Relaxed structures from a DFT study of these cases:
- (dimethylamino)trimethylsilane adsorbed on bare Ir(111)
- the reaction SiMe3(NMe2) → C5H14NSi* + H* (by C-H scission; SiMe3(NMe2) = (dimethylamino)trimethylsilane) on bare Ir(111)
- the reaction SiMe3(NMe2) → SiMe3* + NMe2* (SiMe3(NMe2) = (dimethylamino)trimethylsilane) on bare Ir(111)

They can include metastable forms and reference structures, such as a clean host or a free molecule. Learned potentials proposed many of the starting structures, and made any amorphous part.

A slab (C5H15Ir64NSi), relaxed in r2SCAN+rVV10 with the first 32 atoms held:
86
Lattice="10.8437 0 0 -5.4218 9.3909 0 0 0 27.5" pbc="T T F"
Ir 0 1.565 6
Ir 2.711 1.565 6
Ir 5.422 1.565 6
Ir 8.133 1.565 6
Ir -1.356 3.913 6
Ir 1.356 3.913 6
Ir 4.066 3.913 6
Ir 6.777 3.913 6
Ir -2.711 6.261 6
Ir 0 6.261 6
Ir 2.711 6.261 6
Ir 5.422 6.261 6
Ir -4.066 8.608 6
Ir -1.356 8.608 6
Ir 1.356 8.608 6
Ir 4.066 8.608 6
Ir 1.356 0.783 8.214
Ir 4.066 0.783 8.214
Ir 6.777 0.783 8.214
Ir 9.488 0.783 8.214
Ir 0 3.13 8.214
Ir 2.711 3.13 8.214
Ir 5.422 3.13 8.214
Ir 8.133 3.13 8.214
Ir -1.356 5.478 8.214
Ir 1.356 5.478 8.214
Ir 4.066 5.478 8.214
Ir 6.777 5.478 8.214
Ir -2.711 7.826 8.214
Ir 0 7.826 8.214
Ir 2.711 7.826 8.214
Ir 5.422 7.826 8.214
Ir 2.708 0 10.388
Ir 10.84 0.002 10.38
Ir 4.062 2.349 10.387
Ir 6.774 2.348 10.389
Ir -1.356 2.351 10.385
Ir 1.351 2.35 10.388
Ir -2.709 4.699 10.389
Ir -0.001 4.711 10.417
Ir 2.705 4.698 10.388
Ir 5.417 4.697 10.389
Ir -4.067 7.046 10.385
Ir -1.345 7.038 10.418
Ir 1.341 7.037 10.424
Ir 4.059 7.044 10.389
Ir -0.004 9.389 10.388
Ir 2.705 9.389 10.39
Ir -0.001 1.56 12.564
Ir 2.709 1.563 12.57
Ir 5.421 1.571 12.566
Ir 8.133 1.565 12.565
Ir -1.371 3.896 12.554
Ir 1.372 3.898 12.56
Ir 4.072 3.909 12.566
Ir 6.772 3.91 12.568
Ir -2.733 6.255 12.554
Ir 2.721 6.254 12.567
Ir 5.422 6.261 12.564
Ir -4.07 8.61 12.564
Ir -1.361 8.63 12.56
Ir 1.355 8.62 12.566
Ir 4.075 8.613 12.562
Ir -0.001 6.258 12.756
H -1.138 4.237 14.935
H -2.321 6.265 14.928
H 3.271 6.367 14.925
H 1.753 9.039 14.917
N -0.207 6.14 15.052
H 0.616 4.178 15.18
H -1.512 7.819 15.191
C -0.294 4.713 15.455
C -1.494 6.761 15.455
C 2.752 6.072 15.847
C 1.207 8.75 15.825
H 0.234 9.244 15.794
H 2.695 4.982 15.857
Si 1.117 6.915 16.082
H -0.474 4.627 16.532
H -1.661 6.636 16.531
H 3.399 6.381 16.675
H 1.768 9.17 16.667
C 0.645 6.661 17.884
H 0.581 5.615 18.186
H -0.279 7.163 18.174
H 1.448 7.112 18.474

A slab (C5H15Ir64NSi), relaxed in r2SCAN+rVV10 with the first 32 atoms held:
86
Lattice="10.8437 0 0 -5.4218 9.3909 0 0 0 27.5" pbc="T T F"
Ir 0 1.565 6
Ir 2.711 1.565 6
Ir 5.422 1.565 6
Ir 8.133 1.565 6
Ir -1.356 3.913 6
Ir 1.356 3.913 6
Ir 4.066 3.913 6
Ir 6.777 3.913 6
Ir -2.711 6.261 6
Ir 0 6.261 6
Ir 2.711 6.261 6
Ir 5.422 6.261 6
Ir -4.066 8.608 6
Ir -1.356 8.608 6
Ir 1.356 8.608 6
Ir 4.066 8.608 6
Ir 1.356 0.783 8.214
Ir 4.066 0.783 8.214
Ir 6.777 0.783 8.214
Ir 9.488 0.783 8.214
Ir 0 3.13 8.214
Ir 2.711 3.13 8.214
Ir 5.422 3.13 8.214
Ir 8.133 3.13 8.214
Ir -1.356 5.478 8.214
Ir 1.356 5.478 8.214
Ir 4.066 5.478 8.214
Ir 6.777 5.478 8.214
Ir -2.711 7.826 8.214
Ir 0 7.826 8.214
Ir 2.711 7.826 8.214
Ir 5.422 7.826 8.214
Ir 2.705 0.001 10.387
Ir 5.422 0.001 10.387
Ir 1.351 2.346 10.389
Ir 4.064 2.349 10.383
Ir 6.777 2.346 10.389
Ir 9.485 2.344 10.392
Ir -0.002 4.696 10.388
Ir 2.71 4.699 10.386
Ir 5.418 4.699 10.388
Ir 8.129 4.697 10.387
Ir -1.358 7.045 10.387
Ir 1.355 7.046 10.386
Ir 6.773 7.045 10.387
Ir 4.064 7.059 10.414
Ir 2.722 9.384 10.421
Ir 5.407 9.385 10.422
Ir 0.002 1.576 12.565
Ir 2.719 1.564 12.563
Ir 5.415 1.564 12.565
Ir 8.13 1.577 12.566
Ir -1.357 3.922 12.566
Ir 1.357 3.914 12.564
Ir 4.066 3.905 12.567
Ir 6.777 3.911 12.566
Ir 2.698 6.241 12.553
Ir 5.433 6.242 12.555
Ir -2.705 6.257 12.565
Ir -0.006 6.258 12.565
Ir -4.048 8.607 12.561
Ir -1.356 8.608 12.569
Ir 1.336 8.609 12.557
Ir 4.07 8.602 12.759
H 7.648 1.666 14.938
H 0.126 2.19 14.894
H 5.153 6.56 14.907
H 2.782 6.674 14.953
H 1.932 8.218 15.149
N 4.053 8.37 15.057
H 6.141 7.993 15.248
C 5.189 7.506 15.467
C 2.814 7.652 15.452
H 1.132 0.924 15.606
C 0.228 1.517 15.755
C 7.97 1.456 15.966
Si 9.557 0.504 16.096
H 7.145 0.945 16.466
H 8.112 2.427 16.451
H 5.123 7.266 16.533
H 2.796 7.48 16.534
H 0.391 2.16 16.628
C 4.302 9.347 17.886
H 5.294 8.955 18.115
H 3.559 8.621 18.219
H 9.586 0.854 18.496

A slab (C5H15Ir64NSi), relaxed in r2SCAN+rVV10 with the first 32 atoms held:
86
Lattice="10.8437 0 0 -5.4218 9.3909 0 0 0 27.5" pbc="T T F"
Ir 0 1.565 6
Ir 2.711 1.565 6
Ir 5.422 1.565 6
Ir 8.133 1.565 6
Ir -1.356 3.913 6
Ir 1.356 3.913 6
Ir 4.066 3.913 6
Ir 6.777 3.913 6
Ir -2.711 6.261 6
Ir 0 6.261 6
Ir 2.711 6.261 6
Ir 5.422 6.261 6
Ir -4.066 8.608 6
Ir -1.356 8.608 6
Ir 1.356 8.608 6
Ir 4.066 8.608 6
Ir 1.356 0.783 8.214
Ir 4.066 0.783 8.214
Ir 6.777 0.783 8.214
Ir 9.488 0.783 8.214
Ir 0 3.13 8.214
Ir 2.711 3.13 8.214
Ir 5.422 3.13 8.214
Ir 8.133 3.13 8.214
Ir -1.356 5.478 8.214
Ir 1.356 5.478 8.214
Ir 4.066 5.478 8.214
Ir 6.777 5.478 8.214
Ir -2.711 7.826 8.214
Ir 0 7.826 8.214
Ir 2.711 7.826 8.214
Ir 5.422 7.826 8.214
Ir 0.003 0 10.39
Ir 8.128 0.002 10.387
Ir 1.355 2.346 10.39
Ir 4.065 2.345 10.388
Ir 6.774 2.347 10.389
Ir 9.485 2.349 10.381
Ir -2.713 4.698 10.388
Ir -0.005 4.697 10.383
Ir 2.71 4.696 10.388
Ir 5.421 4.696 10.387
Ir -4.065 7.046 10.388
Ir 1.349 7.047 10.389
Ir 4.065 7.045 10.389
Ir -1.358 7.059 10.417
Ir -2.7 9.385 10.423
Ir -0.015 9.386 10.418
Ir -0.008 1.568 12.563
Ir 2.71 1.576 12.564
Ir 5.428 1.587 12.562
Ir 8.137 1.567 12.565
Ir -1.355 3.908 12.564
Ir 1.355 3.914 12.563
Ir 4.068 3.92 12.564
Ir 6.779 3.911 12.57
Ir -2.728 6.245 12.557
Ir 0.016 6.244 12.554
Ir 2.717 6.257 12.567
Ir 5.418 6.257 12.566
Ir -4.077 8.604 12.567
Ir 1.376 8.603 12.557
Ir 4.069 8.609 12.566
Ir -1.351 8.608 12.756
H 2.329 2.057 14.882
H -4.379 8.298 14.926
H 0.952 8.453 14.907
H -0.396 6.503 14.97
H -2.156 6.597 15.15
N -1.165 8.479 15.059
H 5.682 0.66 15.248
C -1.213 7.049 15.459
C 0.17 8.986 15.467
H 3.926 2.244 15.614
C 2.944 1.787 15.751
C -4.062 8.509 15.956
Si -2.417 9.357 16.093
H -4.829 9.161 16.386
H -1.087 6.948 16.543
H -4.078 7.561 16.5
H 0.339 8.803 16.533
H 2.471 2.262 16.618
C -1.871 9.213 17.885
H 4.428 0.431 18.111
H -1.683 8.196 18.23
H 2.727 0.214 18.489

A slab (C5H15Ir64NSi), relaxed in r2SCAN+rVV10 with the first 32 atoms held:
86
Lattice="10.8437 0 0 -5.4218 9.3909 0 0 0 27.5" pbc="T T F"
Ir 0 1.565 6
Ir 2.711 1.565 6
Ir 5.422 1.565 6
Ir 8.133 1.565 6
Ir -1.356 3.913 6
Ir 1.356 3.913 6
Ir 4.066 3.913 6
Ir 6.777 3.913 6
Ir -2.711 6.261 6
Ir 0 6.261 6
Ir 2.711 6.261 6
Ir 5.422 6.261 6
Ir -4.066 8.608 6
Ir -1.356 8.608 6
Ir 1.356 8.608 6
Ir 4.066 8.608 6
Ir 1.356 0.783 8.214
Ir 4.066 0.783 8.214
Ir 6.777 0.783 8.214
Ir 9.488 0.783 8.214
Ir 0 3.13 8.214
Ir 2.711 3.13 8.214
Ir 5.422 3.13 8.214
Ir 8.133 3.13 8.214
Ir -1.356 5.478 8.214
Ir 1.356 5.478 8.214
Ir 4.066 5.478 8.214
Ir 6.777 5.478 8.214
Ir -2.711 7.826 8.214
Ir 0 7.826 8.214
Ir 2.711 7.826 8.214
Ir 5.422 7.826 8.214
Ir 2.709 0 10.39
Ir 5.42 0.002 10.39
Ir 8.131 0.002 10.389
Ir 10.841 0 10.393
Ir 1.352 2.349 10.391
Ir 4.064 2.348 10.388
Ir 6.775 2.356 10.403
Ir 9.485 2.351 10.394
Ir -0.003 4.697 10.389
Ir 2.707 4.698 10.388
Ir 5.416 4.694 10.4
Ir 8.126 4.696 10.4
Ir -1.357 7.045 10.386
Ir 1.353 7.046 10.389
Ir 4.07 7.042 10.403
Ir 6.772 7.04 10.399
Ir 0.002 1.565 12.572
Ir 2.71 1.564 12.569
Ir 5.416 1.557 12.569
Ir 8.138 1.557 12.568
Ir -1.344 3.913 12.57
Ir 1.355 3.911 12.568
Ir 4.055 3.906 12.559
Ir 6.789 3.904 12.599
Ir -2.696 6.27 12.565
Ir 0.002 6.261 12.568
Ir 2.702 6.261 12.567
Ir 5.42 6.274 12.598
Ir -4.061 8.617 12.57
Ir -1.353 8.609 12.569
Ir 1.356 8.608 12.57
Ir 4.064 8.616 12.567
H 6.675 3.86 14.551
H 5.333 6.189 14.575
H 4.336 2.116 15.29
H 2.658 4.95 15.265
C 6.78 4.092 15.691
C 5.596 6.148 15.708
H 7.712 4.66 15.757
H 6.556 6.667 15.777
H 6.881 3.108 16.146
N 5.658 4.809 16.155
H 4.802 6.722 16.184
C 4.274 2.214 16.379
C 2.713 4.876 16.356
H 3.341 1.735 16.69
H 1.837 4.309 16.684
H 5.096 1.645 16.818
H 2.623 5.884 16.767
Si 4.261 4 16.901
C 4.465 4.138 18.753
H 5.388 3.658 19.087
H 4.496 5.183 19.071
H 3.632 3.657 19.272

A slab (C5H15Ir64NSi), relaxed in r2SCAN+rVV10 with the first 32 atoms held:
86
Lattice="10.8437 0 0 -5.4218 9.3909 0 0 0 27.5" pbc="T T F"
Ir 0 1.565 6
Ir 2.711 1.565 6
Ir 5.422 1.565 6
Ir 8.133 1.565 6
Ir -1.356 3.913 6
Ir 1.356 3.913 6
Ir 4.066 3.913 6
Ir 6.777 3.913 6
Ir -2.711 6.261 6
Ir 0 6.261 6
Ir 2.711 6.261 6
Ir 5.422 6.261 6
Ir -4.066 8.608 6
Ir -1.356 8.608 6
Ir 1.356 8.608 6
Ir 4.066 8.608 6
Ir 1.356 0.783 8.214
Ir 4.066 0.783 8.214
Ir 6.777 0.783 8.214
Ir 9.488 0.783 8.214
Ir 0 3.13 8.214
Ir 2.711 3.13 8.214
Ir 5.422 3.13 8.214
Ir 8.133 3.13 8.214
Ir -1.356 5.478 8.214
Ir 1.356 5.478 8.214
Ir 4.066 5.478 8.214
Ir 6.777 5.478 8.214
Ir -2.711 7.826 8.214
Ir 0 7.826 8.214
Ir 2.711 7.826 8.214
Ir 5.422 7.826 8.214
Ir -0.002 0.002 10.392
Ir 2.709 0.002 10.393
Ir 5.419 0.006 10.398
Ir 8.13 0 10.388
Ir 1.354 2.35 10.391
Ir 6.779 2.35 10.401
Ir -1.357 2.351 10.39
Ir 4.067 2.351 10.396
Ir -0.003 4.697 10.39
Ir 2.708 4.697 10.388
Ir 5.422 4.693 10.402
Ir 8.126 4.694 10.406
Ir -1.36 7.045 10.391
Ir 1.352 7.045 10.39
Ir 4.064 7.044 10.389
Ir 6.774 7.043 10.393
Ir 0.001 1.563 12.57
Ir 2.705 1.566 12.571
Ir 5.411 1.555 12.584
Ir 8.142 1.557 12.562
Ir -1.343 3.911 12.569
Ir 1.355 3.914 12.568
Ir 4.051 3.917 12.566
Ir 6.779 3.919 12.608
Ir -2.707 6.272 12.568
Ir 0 6.261 12.57
Ir 2.71 6.262 12.569
Ir 5.415 6.271 12.568
Ir -4.066 8.609 12.572
Ir -1.357 8.605 12.569
Ir 1.358 8.603 12.568
Ir 4.069 8.607 12.567
H 6.866 3.864 14.448
H 5.525 1.548 14.85
H 8.394 0.25 15.192
H -1.216 3.195 15.396
C 6.634 3.959 15.624
H 5.657 4.447 15.63
C 5.503 1.888 15.924
H 4.57 2.445 16.048
H 7.431 4.622 15.953
N 6.648 2.703 16.221
C 8.311 0.253 16.284
H 5.482 0.986 16.535
C -1.289 3.06 16.481
H 2.06 8.984 16.553
H 3.806 9.201 16.682
H -0.361 2.578 16.803
Si 8.108 1.983 16.935
H -1.323 4.048 16.946
C 7.848 1.942 18.784
H 6.958 1.364 19.045
H 7.725 2.948 19.19
H 8.701 1.478 19.286

A slab (C5H15Ir64NSi), relaxed in r2SCAN+rVV10 with the first 32 atoms held:
86
Lattice="10.8437 0 0 -5.4218 9.3909 0 0 0 27.5" pbc="T T F"
Ir 0 1.565 6
Ir 2.711 1.565 6
Ir 5.422 1.565 6
Ir 8.133 1.565 6
Ir -1.356 3.913 6
Ir 1.356 3.913 6
Ir 4.066 3.913 6
Ir 6.777 3.913 6
Ir -2.711 6.261 6
Ir 0 6.261 6
Ir 2.711 6.261 6
Ir 5.422 6.261 6
Ir -4.066 8.608 6
Ir -1.356 8.608 6
Ir 1.356 8.608 6
Ir 4.066 8.608 6
Ir 1.356 0.783 8.214
Ir 4.066 0.783 8.214
Ir 6.777 0.783 8.214
Ir 9.488 0.783 8.214
Ir 0 3.13 8.214
Ir 2.711 3.13 8.214
Ir 5.422 3.13 8.214
Ir 8.133 3.13 8.214
Ir -1.356 5.478 8.214
Ir 1.356 5.478 8.214
Ir 4.066 5.478 8.214
Ir 6.777 5.478 8.214
Ir -2.711 7.826 8.214
Ir 0 7.826 8.214
Ir 2.711 7.826 8.214
Ir 5.422 7.826 8.214
Ir 2.708 0.005 10.397
Ir 5.419 0.001 10.39
Ir 8.131 0.001 10.393
Ir 10.841 0.002 10.392
Ir 1.356 2.35 10.394
Ir 9.486 2.349 10.392
Ir 4.068 2.35 10.401
Ir 6.774 2.351 10.392
Ir -0.003 4.698 10.387
Ir 2.713 4.693 10.404
Ir 5.415 4.694 10.406
Ir 8.13 4.698 10.388
Ir -1.36 7.045 10.391
Ir 1.354 7.044 10.39
Ir 4.064 7.043 10.393
Ir 6.773 7.045 10.391
Ir -0.006 1.566 12.57
Ir 2.699 1.555 12.579
Ir 5.431 1.556 12.563
Ir 8.133 1.565 12.571
Ir -1.359 3.914 12.567
Ir 1.344 3.917 12.565
Ir 4.066 3.92 12.611
Ir 6.788 3.911 12.568
Ir -2.711 6.262 12.57
Ir -0.002 6.263 12.568
Ir 2.704 6.273 12.57
Ir 5.427 6.273 12.568
Ir -4.067 8.606 12.571
Ir -1.353 8.606 12.571
Ir 1.355 8.609 12.57
Ir 4.066 8.61 12.571
H 3.993 3.944 14.441
H 2.578 1.676 14.966
H 0.168 3.729 15.17
H 2.252 6.154 15.429
H 5.099 3.148 15.599
C 4.223 3.799 15.618
H 4.467 4.816 15.917
C 2.913 1.85 16.018
H 3.839 1.283 16.15
N 3.12 3.257 16.262
C 0.184 3.662 16.263
H -0.044 2.627 16.531
C 2.152 6.019 16.512
H -0.63 4.288 16.639
H 2.14 1.446 16.671
H 1.31 6.639 16.833
Si 1.811 4.243 16.949
H 3.051 6.415 16.99
C 1.838 3.978 18.797
H 1.683 2.926 19.048
H 2.789 4.291 19.234
H 1.04 4.551 19.277

A slab (C5H15Ir64NSi), relaxed in r2SCAN+rVV10 with the first 32 atoms held:
86
Lattice="10.8437 0 0 -5.4218 9.3909 0 0 0 27.5" pbc="T T F"
Ir 0 1.565 6
Ir 2.711 1.565 6
Ir 5.422 1.565 6
Ir 8.133 1.565 6
Ir -1.356 3.913 6
Ir 1.356 3.913 6
Ir 4.066 3.913 6
Ir 6.777 3.913 6
Ir -2.711 6.261 6
Ir 0 6.261 6
Ir 2.711 6.261 6
Ir 5.422 6.261 6
Ir -4.066 8.608 6
Ir -1.356 8.608 6
Ir 1.356 8.608 6
Ir 4.066 8.608 6
Ir 1.356 0.783 8.214
Ir 4.066 0.783 8.214
Ir 6.777 0.783 8.214
Ir 9.488 0.783 8.214
Ir 0 3.13 8.214
Ir 2.711 3.13 8.214
Ir 5.422 3.13 8.214
Ir 8.133 3.13 8.214
Ir -1.356 5.478 8.214
Ir 1.356 5.478 8.214
Ir 4.066 5.478 8.214
Ir 6.777 5.478 8.214
Ir -2.711 7.826 8.214
Ir 0 7.826 8.214
Ir 2.711 7.826 8.214
Ir 5.422 7.826 8.214
Ir 2.702 0.015 10.412
Ir 5.418 0.006 10.39
Ir 10.837 0.002 10.395
Ir -1.355 2.346 10.386
Ir 1.363 2.34 10.41
Ir 6.768 2.347 10.39
Ir 4.052 2.355 10.442
Ir 0.002 4.693 10.385
Ir 2.72 4.69 10.416
Ir 5.399 4.691 10.42
Ir 8.125 4.698 10.382
Ir -1.363 7.05 10.381
Ir 1.356 7.045 10.384
Ir 4.063 7.049 10.396
Ir 6.77 7.049 10.385
Ir 2.715 9.388 10.397
Ir -0.023 1.576 12.555
Ir 5.44 1.552 12.566
Ir 8.131 1.573 12.562
Ir -1.36 3.917 12.567
Ir 1.327 3.925 12.553
Ir 6.798 3.911 12.555
Ir -2.706 6.257 12.562
Ir -0.008 6.261 12.564
Ir 2.695 6.275 12.551
Ir 5.435 6.271 12.557
Ir -4.068 8.586 12.556
Ir -1.346 8.59 12.56
Ir 1.345 8.603 12.561
Ir 2.694 1.549 12.673
Ir 4.072 3.926 12.725
Ir 4.066 8.611 12.663
H 4.065 8.615 14.251
C 2.479 1.468 14.771
H 6.117 1.584 14.926
N 4.048 4.023 14.963
H 3.02 5.88 14.969
H 2.484 0.419 15.094
H 1.5 1.872 15.054
H 6.167 4.053 15.142
H 5.395 5.648 15.146
H 1.973 4.459 15.166
C 2.939 4.89 15.437
C 5.3 4.614 15.495
Si 3.812 2.344 15.689
C 5.455 1.473 15.793
H 5.276 0.4 15.912
H 2.998 5.015 16.523
H 5.281 4.612 16.593
H 6.011 1.825 16.667
C 3.256 2.584 17.468
H 2.237 2.966 17.548
H 3.273 1.599 17.945
H 3.915 3.231 18.051

A slab (C5H15Ir64NSi), relaxed in r2SCAN+rVV10 with the first 32 atoms held:
86
Lattice="10.8437 0 0 -5.4218 9.3909 0 0 0 27.5" pbc="T T F"
Ir 0 1.565 6
Ir 2.711 1.565 6
Ir 5.422 1.565 6
Ir 8.133 1.565 6
Ir -1.356 3.913 6
Ir 1.356 3.913 6
Ir 4.066 3.913 6
Ir 6.777 3.913 6
Ir -2.711 6.261 6
Ir 0 6.261 6
Ir 2.711 6.261 6
Ir 5.422 6.261 6
Ir -4.066 8.608 6
Ir -1.356 8.608 6
Ir 1.356 8.608 6
Ir 4.066 8.608 6
Ir 1.356 0.783 8.214
Ir 4.066 0.783 8.214
Ir 6.777 0.783 8.214
Ir 9.488 0.783 8.214
Ir 0 3.13 8.214
Ir 2.711 3.13 8.214
Ir 5.422 3.13 8.214
Ir 8.133 3.13 8.214
Ir -1.356 5.478 8.214
Ir 1.356 5.478 8.214
Ir 4.066 5.478 8.214
Ir 6.777 5.478 8.214
Ir -2.711 7.826 8.214
Ir 0 7.826 8.214
Ir 2.711 7.826 8.214
Ir 5.422 7.826 8.214
Ir 0.012 0.007 10.384
Ir 2.72 0 10.404
Ir 4.061 2.346 10.389
Ir 6.767 2.343 10.391
Ir 9.484 2.349 10.383
Ir 1.358 2.37 10.428
Ir -2.71 4.708 10.391
Ir 0 4.703 10.392
Ir 2.701 4.692 10.391
Ir 5.418 4.699 10.384
Ir -1.33 7.043 10.448
Ir 1.341 7.043 10.396
Ir 4.059 7.044 10.383
Ir -4.053 7.052 10.381
Ir -0.011 9.384 10.401
Ir 2.699 9.389 10.392
Ir -1.415 3.878 12.536
Ir 2.769 6.294 12.531
Ir 8.126 1.548 12.566
Ir -0.007 1.555 12.563
Ir 2.704 1.588 12.568
Ir 5.429 1.578 12.568
Ir 4.078 3.912 12.563
Ir 6.759 3.918 12.566
Ir -2.725 6.26 12.567
Ir 5.434 6.264 12.561
Ir -4.081 8.605 12.564
Ir 1.358 8.617 12.567
Ir 4.077 8.62 12.564
Ir 1.33 3.925 12.677
Ir 0.008 6.216 12.702
Ir -1.361 8.631 12.693
N 0.721 5.035 14.362
H -1.14 4.026 14.712
H 2.522 6.155 14.678
Si -1.521 8.889 15.086
C 1.784 5.551 15.235
C -0.252 4.389 15.256
H 1.99 1.11 15.419
H 3.543 1.967 15.44
H -2.21 6.489 15.436
H 0.885 8.228 15.437
H -3.561 7.592 15.64
H 6.065 0.562 15.659
C 3.034 1.046 15.738
H 0.213 3.529 15.748
H 2.319 4.717 15.7
C -2.494 7.462 15.844
C 0.201 8.971 15.852
H -0.595 5.107 16.008
H 1.353 6.195 16.008
H 3.046 0.996 16.834
H -2.356 7.441 16.932
H 0.144 8.83 16.938
